Relaxed surfaces of YGe4 (P-3m1)

Miller indices refer to the conventional cell with roughly a = 4.0 Å, c = 8.5 Å. A slab's termination, or an adsorbate's site, needn't be the most stable one. Unless it was free, the lattice is the bulk crystal's, which may come from another functional.

A (0001) slab (4 Ge and 1 Y atoms), relaxed in RPBE:
5
Lattice="3.991 0 0 -1.9955 3.4563 0 0 0 21.4935" pbc="T T F"
Ge 0 0 7.554
Ge 1.995 1.152 8.768
Y 0 0 10.747
Ge 0 2.304 12.726
Ge 0 0 13.939

A (0001) slab with O added as an adsorbate (12 Ge, 1 O and 3 Y atoms), relaxed in RPBE with the first 9 atoms held:
16
Lattice="0 6.9126 0 -5.9865 3.4563 0 0 0 21.4935" pbc="T T F"
Ge 0 0 6.304
Ge -1.995 3.456 6.304
Ge -3.991 6.913 6.304
Ge -1.995 1.152 7.518
Ge -3.991 4.608 7.518
Ge 0 4.608 7.518
Y 0 0 9.497
Y -1.995 3.456 9.497
Y -3.991 6.913 9.497
O 0 2.304 9.959
Ge -3.991 2.304 11.438
Ge -1.995 5.76 11.438
Ge 0 2.304 11.988
Ge -2.163 3.553 12.78
Ge 0 6.719 12.78
Ge -3.824 7.009 12.78

A (0001) slab with O added as an adsorbate (12 Ge, 1 O and 3 Y atoms), relaxed in RPBE with the first 9 atoms held:
16
Lattice="0 6.9126 0 -5.9865 3.4563 0 0 0 21.4935" pbc="T T F"
Ge 0 0 6.304
Ge -1.995 3.456 6.304
Ge -3.991 6.913 6.304
Ge -1.995 1.152 7.518
Ge -3.991 4.608 7.518
Ge 0 4.608 7.518
Y 0 0 9.497
Y -1.995 3.456 9.497
Y -3.991 6.913 9.497
O -1.995 1.152 9.444
Ge -4.046 2.336 11.64
Ge -1.995 5.697 11.64
Ge -5.932 5.792 11.64
Ge -0.039 0.023 12.734
Ge -1.995 3.411 12.734
Ge -3.952 6.935 12.734

A (0001) slab (12 Ge and 3 Y atoms), relaxed in RPBE with the first 9 atoms held:
15
Lattice="0 6.9126 0 -5.9865 3.4563 0 0 0 21.4935" pbc="T T F"
Ge 0 0 6.304
Ge -1.995 3.456 6.304
Ge -3.991 6.913 6.304
Ge -1.995 1.152 7.518
Ge -3.991 4.608 7.518
Ge 0 4.608 7.518
Y 0 0 9.497
Y -1.995 3.456 9.497
Y -3.991 6.913 9.497
Ge -3.991 2.304 11.481
Ge 0 2.304 11.473
Ge -1.995 5.76 11.481
Ge 0 0.002 12.695
Ge -1.994 3.455 12.695
Ge -3.993 6.911 12.695
